Relaxed structures from a DFT study of one HCl molecule in borophosphosilicate glass with three B and two P to 14 Si (modelled as Si28B6P4O75)

They can include metastable forms, forms that only their symmetry keeps from distorting, and reference structures, such as a clean host or a free molecule. Many lattices were held, and may come from another functional. Learned potentials proposed many of the starting structures, and made any amorphous part.

A cell of the film with one added HCl (6 B, 1 Cl, 1 H, 75 O, 4 P and 28 Si atoms), relaxed in r2SCAN+rVV10:
115
Lattice="11.6022 -0.2262 0.2442 -0.2275 11.764 -0.137 0.246 -0.1383 11.7051" pbc="T T T"
Si 5.862 8.452 0.132
O 4.866 9.667 0.453
O 5.248 7.022 0.601
O 9.745 3.626 0.69
O 8.112 10.79 0.733
Si 9.219 0.381 0.911
O 2.538 3.362 0.928
Si 10.213 5.145 0.976
O 7.237 8.624 0.973
O 2.216 7.821 1.096
O 0.146 5.449 1.237
P 1.696 9.187 1.217
O 4.73 0.443 1.344
H 1.727 2.082 1.483
B 7.881 9.702 1.516
Si 4.269 10.644 1.571
O 4.437 4.795 1.779
O 2.695 10.25 1.761
Si 5.409 6.095 1.919
P 3.042 4.164 2.048
O 6.932 5.531 1.986
O 9.299 5.84 2.1
Cl 1.126 1.092 2.153
B 0.925 5.942 2.245
O 0.453 9.297 2.156
O 9.425 0.844 2.47
O 2.155 5.355 2.52
B 8.038 6.179 2.474
O 8.291 9.689 2.814
O 5.053 10.355 2.945
O 0.48 6.851 3.164
O 3.222 3.322 3.34
O 5.03 6.898 3.26
O 7.874 7.174 3.38
Si 0.107 8.387 3.481
Si 8.589 8.534 3.907
P 9.061 0.833 3.99
O 7.495 1.008 4.005
O 10.16 8.296 4.037
O 5.236 2.174 4.523
O 9.53 2.243 4.519
Si 4.67 10.265 4.512
O 9.358 11.493 4.646
O 0.942 8.978 4.697
O 3.09 10.484 4.658
Si 3.761 2.769 4.77
Si 5.018 7.211 4.843
Si 6.315 1.14 5.133
O 5.051 8.809 5.081
O 2.848 1.582 5.344
O 0.276 1.934 5.288
O 5.475 11.436 5.277
O 1.409 5.087 5.434
O 3.65 6.595 5.427
O 7.925 8.747 5.367
Si 1.832 9.996 5.55
O 10.757 4.171 5.635
B 0.097 5.317 5.704
O 6.313 6.633 5.651
Si 10.549 2.571 5.757
O 3.76 4.011 5.812
O 1.075 11.355 6
Si 1.462 1.198 6.089
Si 2.875 5.349 6.081
Si 7.499 7.52 6.34
O 6.838 1.748 6.535
O 11.342 6.278 6.557
O 8.847 6.586 6.59
O 2.387 9.101 6.772
O 9.966 2.299 7.234
P 10.181 7.033 7.303
O 10.428 8.464 7.373
O 1.437 1.83 7.576
O 2.666 5.632 7.642
O 6.986 8.011 7.778
Si 6.777 1.423 8.119
Si 3.061 9.234 8.216
O 4.48 8.493 8.317
O 5.725 0.238 8.411
O 3.198 10.818 8.495
O 8.218 0.93 8.61
Si 9.659 1.643 8.672
O 10.083 6.325 8.71
Si 5.816 7.767 8.856
O 3.603 1.664 9.001
Si 2.063 2.151 9.031
O 6.362 2.72 8.997
O 10.675 0.495 9.115
O 5.559 6.187 9.118
Si 4.327 0.237 9.207
Si 2.213 5.302 9.157
O 2.016 3.719 9.314
O 2.056 8.608 9.312
O 0.81 5.978 9.505
O 0.337 10.635 9.542
O 9.688 2.789 9.834
B 4.709 5.497 9.944
O 3.395 5.87 10.09
Si 11.013 6.453 10.055
O 1.236 1.372 10.184
Si 0.852 9.262 10.152
O 6.343 8.369 10.254
Si 11.614 0.087 10.357
Si 6.167 3.179 10.546
O 11.251 7.98 10.511
O 5.119 4.382 10.588
O 4.529 0.002 10.791
O 7.593 3.664 11.146
Si 8.982 2.857 11.3
O 10.237 5.752 11.264
O 5.614 2.004 11.51
O 1.422 9.694 11.617
O 10.839 0.031 11.786
B 5.038 0.809 11.773
O 8.617 1.371 11.837

A cell of the film with one added HCl (6 B, 1 Cl, 1 H, 75 O, 4 P and 28 Si atoms), relaxed in r2SCAN+rVV10:
115
Lattice="11.6022 -0.2262 0.2442 -0.2275 11.764 -0.137 0.246 -0.1383 11.7051" pbc="T T T"
O 1.085 9.883 -0.018
Si 5.727 8.457 0.168
O 4.699 9.639 0.52
O 5.182 6.998 0.631
O 2.499 3.475 0.764
O 9.732 3.64 0.751
O 8.111 10.815 0.799
Si 9.262 0.372 0.932
Si 10.235 5.159 0.969
O 7.109 8.689 0.988
O 2.251 7.941 1.184
O 4.701 0.463 1.316
O 0.137 5.463 1.304
P 1.645 9.27 1.288
B 7.826 9.713 1.543
Si 4.18 10.692 1.602
O 2.574 10.415 1.821
O 4.425 4.738 1.861
Si 5.371 6.056 1.937
P 2.994 4.104 1.973
O 6.91 5.522 1.962
O 9.269 5.945 1.984
O 0.389 9.314 2.213
B 0.931 5.909 2.32
B 8.008 6.191 2.43
O 9.509 0.848 2.492
O 2.139 5.284 2.587
O 8.263 9.647 2.835
O 4.965 10.418 2.975
O 3.129 3.105 3.177
O 0.518 6.851 3.226
O 5.015 6.876 3.276
O 7.842 7.133 3.393
Si 0.081 8.376 3.528
Si 8.559 8.489 3.922
P 9.099 0.82 4.006
O 7.533 0.983 3.998
O 10.128 8.232 4.072
O 5.239 2.119 4.421
O 9.548 2.231 4.553
Si 3.756 2.719 4.63
Si 4.659 10.276 4.553
O 0.893 9.011 4.737
O 9.396 11.476 4.657
Si 4.997 7.213 4.849
O 3.085 10.461 4.782
Si 6.327 1.138 5.102
O 5.076 8.812 5.066
O 2.875 1.572 5.338
O 0.325 1.975 5.266
O 5.498 11.438 5.294
O 7.903 8.71 5.388
O 1.405 5.113 5.471
O 3.612 6.65 5.452
O 3.794 4.046 5.552
O 10.762 4.206 5.591
Si 1.785 9.998 5.621
B 0.094 5.35 5.689
O 6.271 6.612 5.675
Si 10.591 2.603 5.758
Si 2.913 5.322 6.024
O 1.051 11.385 6.029
Si 1.488 1.223 6.101
Si 7.457 7.491 6.362
O 6.829 1.799 6.492
O 11.313 6.323 6.52
O 8.81 6.547 6.597
O 2.241 9.08 6.868
O 10.072 2.373 7.263
P 10.138 7.013 7.287
O 10.337 8.464 7.353
O 1.474 1.864 7.582
O 2.833 5.41 7.617
O 6.977 7.973 7.812
Si 6.819 1.486 8.084
O 4.456 8.411 8.206
Si 3.077 9.229 8.228
O 5.803 0.28 8.406
O 3.303 10.816 8.4
O 8.277 1.024 8.551
H 9.515 9.331 8.57
Si 9.722 1.706 8.688
O 10.088 6.331 8.697
Si 5.773 7.739 8.858
O 3.646 1.66 8.975
O 6.392 2.776 8.969
O 10.737 0.558 9.133
Si 2.099 2.124 9.056
Si 2.271 5.231 9.119
O 5.58 6.152 9.13
Si 4.39 0.24 9.168
O 0.872 5.986 9.289
O 2.004 3.678 9.398
O 2.184 8.677 9.45
O 0.35 10.607 9.525
Cl 8.825 9.76 9.614
O 9.733 2.829 9.869
B 4.723 5.475 9.959
Si 11.097 6.417 9.994
O 3.407 5.853 10.076
O 1.311 1.29 10.194
Si 0.892 9.269 10.194
O 6.138 8.384 10.282
Si 11.64 0.063 10.369
Si 6.191 3.179 10.536
O 11.352 7.922 10.492
O 5.133 4.371 10.622
O 4.554 -0.028 10.753
O 7.612 3.651 11.158
O 10.377 5.664 11.198
Si 9.008 2.863 11.328
O 5.648 1.971 11.459
B 5.044 0.794 11.734
O 10.901 0.024 11.826
O 8.674 1.364 11.848

A cell of the film with one added HCl (6 B, 1 Cl, 1 H, 75 O, 4 P and 28 Si atoms), relaxed in r2SCAN+rVV10:
115
Lattice="11.6022 -0.2262 0.2442 -0.2275 11.764 -0.137 0.246 -0.1383 11.7051" pbc="T T T"
Si 5.915 8.513 0.078
O 8.278 1.535 0.177
O 10.666 0.503 0.298
O 4.935 9.76 0.349
O 9.78 3.593 0.645
O 5.287 7.093 0.553
O 2.547 3.309 0.843
O 8.264 10.847 0.77
O 7.298 8.703 0.896
Si 9.216 0.516 0.997
Si 10.219 5.112 0.962
O 0.143 5.428 1.249
O 4.764 0.526 1.343
P 1.97 8.973 1.338
B 7.939 9.748 1.5
O 2.673 10.367 1.485
Si 4.284 10.709 1.465
O 4.357 4.859 1.684
Si 5.37 6.117 1.848
O 2.768 7.848 1.826
O 6.891 5.515 1.895
P 3.038 4.068 1.979
O 9.266 5.758 2.081
O 0.578 9.089 2.05
B 0.896 5.795 2.331
B 7.998 6.131 2.408
O 9.323 1.068 2.535
O 2.08 5.146 2.615
Cl 0.761 0.36 2.817
O 8.267 9.699 2.818
O 5.036 10.366 2.848
O 3.382 3.188 3.227
O 0.47 6.732 3.232
O 5.061 6.869 3.225
O 7.848 7.144 3.301
Si 0.126 8.298 3.431
H 11.33 -0.133 3.832
Si 8.582 8.483 3.836
O 10.163 8.261 3.884
O 7.499 0.89 4.145
P 9.053 0.904 4.054
Si 4.589 10.263 4.394
O 2.998 10.487 4.403
O 9.77 -0.214 4.681
O 5.309 2.231 4.68
O 9.454 2.281 4.699
Si 3.794 2.785 4.743
O 0.869 8.971 4.672
Si 4.945 7.224 4.78
O 4.98 8.826 4.99
Si 6.288 1.079 5.233
O 2.877 1.602 5.331
O 0.306 2.036 5.282
O 3.543 6.636 5.321
O 7.936 8.716 5.298
O 5.326 11.419 5.25
Si 1.81 10.039 5.404
O 1.281 5.096 5.491
O 6.224 6.668 5.634
O 3.674 4.072 5.715
Si 10.529 2.518 5.926
O 1.055 11.384 5.899
Si 1.477 1.226 6.047
O 10.647 4.128 6.021
Si 2.789 5.4 6.018
B 11.592 5.098 6.088
Si 7.419 7.553 6.304
O 11.232 6.356 6.534
O 6.905 1.54 6.642
O 8.726 6.586 6.641
O 2.529 9.251 6.612
O 10.02 1.942 7.33
P 10.067 7.066 7.322
O 10.265 8.503 7.395
O 1.415 1.776 7.566
O 2.661 5.724 7.585
O 6.872 8.161 7.681
Si 2.994 9.357 8.135
Si 6.832 1.255 8.23
O 4.402 8.638 8.407
O 5.696 0.154 8.541
O 3.066 10.923 8.532
O 8.244 0.685 8.742
O 10.033 6.329 8.718
Si 9.709 1.361 8.797
Si 5.765 7.879 8.813
O 3.624 1.76 8.921
Si 2.065 2.202 8.982
O 6.47 2.62 9.016
O 5.506 6.29 9.01
O 1.83 8.693 9.019
Si 2.197 5.361 9.09
Si 4.252 0.305 9.24
O 1.962 3.778 9.181
O 10.736 0.241 9.336
O 0.807 6.051 9.479
O 9.722 2.608 9.849
B 4.713 5.548 9.843
O 3.389 5.874 10.045
Si 10.984 6.479 10.044
O 1.292 1.456 10.187
O 6.396 8.398 10.198
Si 0.92 9.128 10.263
O 0.562 10.673 10.307
O 5.19 4.432 10.437
Si 6.212 3.213 10.506
O 11.178 8.02 10.484
Si 11.725 0.137 10.621
O 4.363 0.16 10.842
O 7.646 3.71 11.084
Si 8.986 2.833 11.281
O 10.259 5.744 11.262
O 5.61 2.1 11.51
O 1.84 8.736 11.549
B 4.981 0.937 11.79

A cell of the film with one added HCl (6 B, 1 Cl, 1 H, 75 O, 4 P and 28 Si atoms), relaxed in r2SCAN+rVV10:
115
Lattice="11.6022 -0.2262 0.2442 -0.2275 11.764 -0.137 0.246 -0.1383 11.7051" pbc="T T T"
O 1.498 8.853 0.006
Si 5.792 8.553 0.108
O 10.719 0.443 0.339
O 8.348 1.538 0.316
O 4.788 9.792 0.334
O 5.147 7.136 0.57
O 9.809 3.632 0.668
O 8.269 10.8 0.715
O 2.536 3.353 0.813
Si 10.234 5.164 0.931
O 7.146 8.741 0.967
Si 9.27 0.44 1.053
O 0.162 5.476 1.212
O 4.769 0.596 1.303
Si 4.205 10.8 1.442
P 1.912 9.144 1.468
B 7.895 9.75 1.494
O 2.563 10.575 1.466
O 4.401 4.825 1.679
O 6.921 5.623 1.755
Si 5.373 6.122 1.82
P 3.04 4.098 1.953
O 9.287 5.869 2.017
O 2.776 8.116 2.049
O 0.534 9.296 2.203
B 0.915 5.858 2.286
B 8.008 6.2 2.356
O 9.469 0.801 2.63
O 2.122 5.236 2.552
O 8.289 9.709 2.794
O 4.941 10.434 2.824
O 3.31 3.207 3.213
O 0.484 6.803 3.171
O 5.09 6.792 3.246
O 7.83 7.175 3.291
Si 0.099 8.338 3.489
Si 8.565 8.51 3.841
O 10.135 8.245 3.944
P 9.043 0.719 4.13
O 7.48 0.867 4.066
Si 4.539 10.274 4.375
O 2.943 10.452 4.448
O 5.265 2.163 4.6
Cl 7.627 4.239 4.612
O 9.49 2.111 4.712
Si 3.776 2.758 4.704
Si 4.922 7.23 4.769
O 0.836 8.916 4.777
O 9.339 11.36 4.759
O 4.955 8.827 4.932
H 6.885 5.189 5.092
Si 6.284 1.056 5.171
O 0.311 1.908 5.213
O 5.308 11.402 5.236
O 2.863 1.571 5.299
O 3.536 6.619 5.312
O 7.891 8.756 5.29
O 1.296 5.051 5.448
Si 1.789 9.984 5.483
O 3.699 4.044 5.687
O 6.2 6.721 5.687
Si 10.555 2.406 5.915
Si 1.484 1.184 6.049
O 10.688 4.017 5.987
B 11.597 5.015 6.045
Si 2.797 5.362 5.99
O 1.067 11.347 5.969
Si 7.429 7.612 6.327
O 11.208 6.273 6.47
O 6.906 1.524 6.581
O 8.722 6.619 6.619
O 2.499 9.188 6.687
P 10.096 7.045 7.269
O 10.351 8.474 7.322
O 10.101 1.887 7.363
O 1.408 1.808 7.537
O 2.679 5.674 7.558
O 6.937 8.206 7.727
Si 6.846 1.282 8.175
Si 3.033 9.371 8.179
O 4.471 8.7 8.372
O 5.697 0.204 8.52
O 3.074 10.955 8.492
O 8.243 0.694 8.719
O 10.055 6.333 8.676
Si 9.732 1.305 8.816
Si 5.799 7.918 8.828
O 3.608 1.792 8.895
O 6.509 2.669 8.941
Si 2.044 2.212 8.967
O 5.526 6.328 8.981
Si 2.213 5.351 9.069
Si 4.251 0.342 9.209
O 1.924 3.782 9.196
O 1.982 8.685 9.177
O 10.719 0.152 9.372
O 0.843 6.089 9.433
B 4.753 5.56 9.811
O 9.777 2.519 9.907
O 3.421 5.848 10.012
Si 11.011 6.496 9.996
O 1.272 1.45 10.16
O 6.362 8.426 10.242
Si 0.966 9.117 10.335
O 0.639 10.668 10.33
Si 6.272 3.229 10.448
O 5.275 4.472 10.415
O 11.212 8.036 10.438
Si 11.741 0.102 10.634
O 4.349 0.192 10.812
O 7.707 3.669 11.059
O 10.289 5.75 11.206
Si 9.037 2.799 11.33
O 5.646 2.11 11.426
B 4.991 0.973 11.738

A cell of the film with one added HCl (6 B, 1 Cl, 1 H, 75 O, 4 P and 28 Si atoms), relaxed in r2SCAN+rVV10:
115
Lattice="11.6022 -0.2262 0.2442 -0.2275 11.764 -0.137 0.246 -0.1383 11.7051" pbc="T T T"
Si 5.894 8.483 0.055
O 10.633 0.467 0.274
O 4.917 9.733 0.324
O 5.261 7.066 0.531
O 9.762 3.565 0.612
O 2.524 3.279 0.825
O 8.223 10.824 0.751
Si 10.197 5.083 0.937
O 7.277 8.671 0.875
Si 9.184 0.489 0.973
O 0.122 5.398 1.223
O 4.756 0.503 1.317
P 1.95 8.958 1.324
Si 4.268 10.687 1.437
B 7.911 9.72 1.479
O 2.655 10.353 1.45
O 4.335 4.831 1.662
Si 5.348 6.088 1.825
O 2.75 7.839 1.822
O 6.869 5.488 1.869
P 3.015 4.041 1.958
O 0.561 9.085 2.041
O 9.244 5.721 2.059
B 0.874 5.769 2.304
B 7.977 6.101 2.384
O 9.299 1.046 2.508
O 2.059 5.123 2.59
Cl 0.769 0.4 2.764
O 8.245 9.669 2.795
O 5.013 10.34 2.822
O 3.357 3.165 3.209
O 0.447 6.711 3.199
O 5.041 6.838 3.204
O 7.83 7.113 3.279
Si 0.105 8.275 3.41
H 11.349 -0.125 3.775
Si 8.561 8.453 3.812
O 10.142 8.234 3.862
P 9.035 0.875 4.027
O 7.481 0.86 4.12
Si 4.565 10.236 4.368
O 2.974 10.454 4.377
O 9.53 11.521 4.51
O 5.29 2.208 4.658
O 9.435 2.252 4.675
Si 3.774 2.76 4.724
O 0.847 8.937 4.658
Si 4.922 7.197 4.757
O 4.958 8.799 4.964
Si 6.268 1.052 5.206
O 5.301 11.395 5.223
O 2.86 1.574 5.314
O 0.289 2.012 5.261
O 3.519 6.61 5.298
O 7.913 8.688 5.274
Si 1.788 10.009 5.383
O 1.257 5.069 5.466
O 6.201 6.64 5.613
O 3.651 4.046 5.697
Si 10.508 2.486 5.904
O 1.03 11.356 5.867
Si 1.458 1.196 6.025
O 10.624 4.096 6.006
Si 2.764 5.374 5.995
B 11.568 5.067 6.068
Si 7.395 7.527 6.281
O 11.208 6.325 6.513
O 6.89 1.513 6.614
O 8.704 6.562 6.619
O 2.507 9.228 6.595
O 9.998 1.901 7.304
P 10.045 7.04 7.299
O 10.249 8.477 7.367
O 1.395 1.737 7.546
O 2.632 5.701 7.561
O 6.848 8.139 7.656
Si 2.972 9.34 8.118
Si 6.809 1.229 8.201
O 4.384 8.631 8.391
O 5.665 0.135 8.503
O 3.035 10.908 8.511
O 8.218 0.653 8.719
O 10.007 6.308 8.697
Si 9.686 1.322 8.772
Si 5.742 7.858 8.789
O 3.597 1.743 8.913
Si 2.035 2.176 8.962
O 6.449 2.594 8.987
O 5.471 6.27 8.975
O 1.813 8.67 9.005
O 1.922 3.753 9.149
Si 2.167 5.335 9.065
Si 4.228 0.286 9.217
O 10.711 0.201 9.313
O 0.782 6.031 9.459
O 9.703 2.572 9.821
B 4.688 5.522 9.812
O 3.363 5.838 10.021
Si 10.959 6.458 10.022
O 1.258 1.434 10.167
O 6.379 8.364 10.176
Si 0.901 9.102 10.248
O 0.548 10.647 10.295
O 5.176 4.413 10.407
Si 6.194 3.191 10.476
O 11.156 7.999 10.461
Si 11.699 0.106 10.601
O 4.356 0.134 10.816
O 7.631 3.687 11.051
O 10.235 5.723 11.242
Si 8.966 2.805 11.251
O 5.592 2.081 11.483
O 1.815 8.7 11.537
B 4.971 0.913 11.763
O 8.496 1.373 11.855

A cell of the film with one added HCl (6 B, 1 Cl, 1 H, 75 O, 4 P and 28 Si atoms), relaxed in r2SCAN+rVV10:
115
Lattice="11.6022 -0.2262 0.2442 -0.2275 11.764 -0.137 0.246 -0.1383 11.7051" pbc="T T T"
O 1.264 8.916 0.112
Si 5.71 8.551 0.158
O 10.547 0.218 0.282
O 8.382 1.66 0.333
O 4.637 9.741 0.32
O 9.929 3.728 0.526
O 5.125 7.095 0.592
O 2.478 3.464 0.821
Cl 9.875 8.791 0.828
Si 10.273 5.263 0.88
O 7.878 11.006 0.949
Si 9.155 0.468 1.079
O 6.958 8.83 1.131
O 0.181 5.611 1.206
O 4.808 0.581 1.272
Si 4.167 10.806 1.429
P 1.86 9.213 1.508
O 2.516 10.638 1.46
H 10.72 9.344 1.645
B 7.662 9.865 1.679
O 4.377 4.832 1.802
O 6.896 5.611 1.853
Si 5.351 6.133 1.884
P 2.98 4.148 1.999
O 9.262 5.817 1.994
O 2.724 8.157 2.028
B 0.898 5.952 2.314
B 8.015 6.206 2.377
O 0.566 9.429 2.383
O 9.543 0.864 2.62
O 2.083 5.301 2.612
O 4.874 10.427 2.82
O 8.056 9.794 2.985
O 3.181 3.197 3.233
O 0.437 6.88 3.211
O 5.076 6.875 3.272
O 7.893 7.176 3.322
Si 0.076 8.399 3.609
Si 8.517 8.552 3.913
O 7.507 0.971 3.999
O 10.114 8.402 3.978
P 9.068 0.82 4.109
Si 4.564 10.286 4.396
O 5.268 2.217 4.499
O 2.969 10.424 4.559
O 9.505 2.226 4.68
Si 3.769 2.78 4.693
Si 4.952 7.253 4.82
O 9.348 11.484 4.781
O 0.829 8.912 4.906
O 5.012 8.858 4.975
Si 6.299 1.128 5.096
O 0.344 1.904 5.218
O 5.356 11.462 5.175
O 2.901 1.598 5.37
O 3.545 6.67 5.361
O 7.888 8.697 5.389
O 1.363 5.044 5.498
Si 1.812 9.97 5.595
O 3.775 4.08 5.653
O 6.19 6.681 5.721
B 0.058 5.248 5.806
Si 10.589 2.426 5.892
O 10.742 4.034 5.989
Si 2.866 5.373 6.023
O 1.1 11.354 6.032
Si 1.505 1.192 6.091
O 11.262 6.289 6.43
Si 7.449 7.489 6.362
O 6.917 1.673 6.488
O 8.752 6.473 6.533
O 2.465 9.14 6.812
P 10.084 6.98 7.21
O 10.104 1.889 7.32
O 10.245 8.421 7.265
O 1.391 1.802 7.582
O 2.793 5.599 7.608
O 7.078 8.017 7.831
Si 6.835 1.403 8.08
Si 3.166 9.362 8.233
O 5.659 0.34 8.34
O 4.635 8.729 8.294
O 3.151 10.958 8.463
O 8.198 0.759 8.645
O 10.069 6.251 8.61
Si 9.713 1.298 8.759
O 6.505 2.761 8.902
Si 5.874 7.877 8.883
O 3.533 1.778 9.035
Si 1.968 2.189 9.044
Si 2.247 5.304 9.098
O 5.504 6.318 9.089
Si 4.293 0.368 9.177
O 10.645 0.098 9.313
O 1.887 3.758 9.256
O 0.87 6.056 9.367
O 2.29 8.699 9.403
O 9.804 2.503 9.853
B 4.742 5.544 9.916
Si 11.061 6.511 9.885
O 3.404 5.8 10.098
O 11.351 8.078 10.066
O 1.105 1.471 10.206
O 0.687 10.686 10.213
O 6.377 8.424 10.312
Si 1.032 9.138 10.294
Si 6.324 3.258 10.444
O 5.277 4.457 10.514
Si 11.64 0.039 10.598
O 4.563 0.135 10.746
O 7.772 3.736 10.996
O 10.346 5.926 11.191
Si 9.104 2.865 11.272
O 5.772 2.089 11.413
B 5.129 0.938 11.7

A cell of the film with one added HCl (6 B, 1 Cl, 1 H, 75 O, 4 P and 28 Si atoms), relaxed in r2SCAN+rVV10:
115
Lattice="11.586 -0.1033 0.2494 -0.1051 11.793 0.2544 0.2481 0.2535 11.7058" pbc="T T T"
Si 7.297 2.347 0.447
Cl 1.193 3.641 0.45
O -0.035 9.663 0.408
O 8.391 1.139 0.459
Si 1.87 7.022 0.73
O 2.146 8.652 0.828
O 1.853 11.123 0.798
O 0.289 6.761 0.877
O 5.905 1.735 1.036
O 9.563 7.955 1.027
Si 5.408 10.296 1.203
O 7.78 3.588 1.343
O 7.003 10.62 1.258
B 5.945 7.64 1.364
O 5.176 8.754 1.609
O 0.051 0.884 1.69
O 9.624 5.394 1.767
Si 10.404 6.782 1.772
Si 1.441 0.101 1.892
O 2.746 6.33 1.902
O 2.583 1.164 2.232
O 4.753 11.305 2.291
Si 5.52 0.961 2.405
O 9.992 2.829 2.446
Si 8.947 4.055 2.36
O 6.147 6.784 2.407
Si 10.51 1.382 2.92
O 9.343 0.244 2.974
O 6.82 0.819 3.323
B 3.168 1.749 3.302
O 4.525 1.847 3.318
O 10.642 7.303 3.319
O 1.138 10.799 3.315
Si 2.729 6.285 3.522
O 8.275 4.378 3.787
O 1.392 7.157 3.948
Si 8.116 0.22 4.027
Si 5.693 7.084 3.952
O 4.08 6.945 4.101
O 2.562 4.828 4.153
O 2.462 2.26 4.342
P 11.475 6.586 4.438
O 6.084 8.571 4.403
O 11.006 1.551 4.479
O 11.275 5.145 4.505
B 1.52 10.559 4.597
O 7.759 10.52 4.827
O 6.504 6.053 4.876
O 2.76 10.941 5.023
Si 7.539 4.845 5.135
Si 2.811 3.607 5.169
O 8.518 1.209 5.254
O 0.615 9.948 5.417
Si 6.521 9.698 5.455
Si 9.996 1.635 5.745
O 6.717 3.602 5.748
O 4.346 3.72 5.656
O 11.084 7.399 5.698
O 5.299 10.742 5.678
B 5.498 3.146 6.133
O 8.657 5.293 6.241
Si 0.291 8.648 6.295
Si 3.795 10.764 6.266
O 1.816 3.577 6.45
O 10.01 3.059 6.474
O 1.647 7.998 6.849
O 6.966 9.001 6.845
O 10.449 0.525 6.86
O 3.705 0.194 7.03
O 5.474 2.108 7.011
O 3.576 9.376 7.04
Si 9.428 4.318 7.285
B 2.774 8.398 7.514
O 0.889 1.366 7.746
O 10.855 8.894 7.708
Si 1.724 2.769 7.846
Si 4.37 1.366 7.925
O 10.72 5.051 8.013
P 11.008 0.789 8.305
O 3.181 2.368 8.377
O 8.377 3.895 8.421
Si 7.235 9.329 8.401
O 3.145 7.739 8.633
O 8.679 10.049 8.579
O 0.888 3.7 8.871
O 5.821 4.418 8.945
O 1.062 6.134 8.918
Si 10.225 9.737 8.9
O 6.044 10.291 8.919
O 3.559 5.205 9.073
O 11.068 11.127 9.092
O 5.097 0.815 9.246
O 10.235 1.677 9.16
P 11.602 4.875 9.295
O 7.267 7.981 9.277
B 4.894 5.328 9.366
Si 2.585 6.465 9.436
Si 7.336 4.247 9.58
O 5.265 6.437 10.095
Si 5.857 11.395 10.088
O 7.721 5.646 10.323
O 10.402 8.887 10.263
O 2.009 10.097 10.298
Si 6.777 6.955 10.414
O 7.352 11.83 10.543
O 7.255 3.064 10.649
O 10.869 4.861 10.564
O 2.586 6.761 11.004
O 5.112 10.798 11.403
H 0.385 4.32 11.473
P 1.72 10.081 11.722
O 6.758 7.677 11.849
Si 10.337 9.412 11.787
O 9.507 10.779 11.786
Si 8.198 11.688 11.919

A cell of the film with one added HCl (6 B, 1 Cl, 1 H, 75 O, 4 P and 28 Si atoms), relaxed in r2SCAN+rVV10:
115
Lattice="11.586 -0.1033 0.2494 -0.1051 11.793 0.2544 0.2481 0.2535 11.7058" pbc="T T T"
Cl 3.57 3.599 0.187
O 8.389 1.139 0.45
Si 7.307 2.35 0.428
H 4.437 2.652 0.358
O -0.024 9.665 0.425
Si 1.852 6.991 0.719
O 2.152 8.615 0.774
O 0.273 6.731 0.885
O 1.881 11.092 0.855
O 5.901 1.726 1.02
O 9.563 7.973 1.038
Si 5.424 10.29 1.205
O 7.02 10.61 1.248
O 7.775 3.58 1.339
B 5.935 7.639 1.351
O 5.175 8.755 1.62
O 0.111 0.95 1.677
O 9.578 5.422 1.79
Si 10.39 6.787 1.779
Si 1.459 0.102 1.926
O 2.711 6.299 1.902
O 2.625 1.133 2.28
O 4.783 11.301 2.302
Si 5.548 0.954 2.417
O 10.019 2.847 2.406
Si 8.946 4.053 2.352
O 6.153 6.778 2.386
Si 10.539 1.408 2.902
O 9.393 0.244 2.955
O 6.88 0.842 3.279
B 3.205 1.743 3.339
O 4.565 1.846 3.337
O 10.649 7.319 3.322
O 1.091 10.825 3.356
Si 2.724 6.269 3.524
O 8.276 4.32 3.792
Si 5.698 7.066 3.934
Si 8.155 0.206 3.997
O 1.397 7.155 3.952
O 4.085 6.926 4.077
O 2.553 4.822 4.176
O 2.501 2.255 4.378
P 11.479 6.581 4.429
O 6.082 8.549 4.405
O 11.019 1.585 4.463
O 11.277 5.139 4.464
B 1.49 10.555 4.629
O 6.511 6.028 4.847
O 7.748 10.508 4.771
O 2.74 10.915 5.046
Si 7.542 4.822 5.129
O 8.543 1.17 5.244
Si 2.813 3.614 5.206
Si 6.52 9.695 5.435
O 0.584 9.936 5.44
Si 10.011 1.63 5.736
O 4.347 3.743 5.694
O 11.094 7.368 5.707
O 5.291 10.733 5.661
O 6.717 3.591 5.76
B 5.496 3.156 6.162
O 8.658 5.286 6.229
Si 0.295 8.619 6.308
Si 3.794 10.763 6.276
O 9.982 3.042 6.473
O 1.811 3.581 6.481
O 10.495 0.516 6.832
O 1.677 8.003 6.834
O 6.986 9.026 6.831
O 3.708 0.21 7.022
O 5.469 2.12 7.042
O 3.591 9.391 7.084
Si 9.424 4.315 7.284
B 2.763 8.431 7.554
O 10.86 8.839 7.731
O 0.885 1.386 7.781
Si 4.356 1.374 7.941
Si 1.711 2.795 7.892
O 10.738 5.022 7.976
P 11.012 0.771 8.295
O 3.171 2.372 8.408
O 8.364 3.91 8.422
Si 7.253 9.337 8.391
O 8.698 10.053 8.575
O 3.063 7.823 8.721
O 0.88 3.717 8.931
O 5.801 4.432 8.925
O 1.03 6.149 8.904
Si 10.24 9.721 8.9
O 6.056 10.291 8.915
O 3.547 5.264 8.967
O 10.192 1.621 9.145
O 11.099 11.104 9.06
O 5.082 0.805 9.258
P 11.559 4.892 9.316
B 4.873 5.36 9.312
O 7.288 7.986 9.262
Si 2.546 6.472 9.424
Si 7.31 4.257 9.57
O 5.244 6.482 10.022
Si 5.858 11.389 10.085
O 7.681 5.647 10.331
O 10.416 8.89 10.275
O 2.007 10.167 10.306
Si 6.754 6.968 10.388
O 10.774 4.929 10.536
O 7.352 11.832 10.537
O 7.225 3.066 10.64
O 2.552 6.639 11.019
O 5.12 10.796 11.408
P 1.727 10.086 11.729
O 6.721 7.692 11.822
Si 10.347 9.421 11.794
O 9.527 10.794 11.78
Si 8.207 11.686 11.905
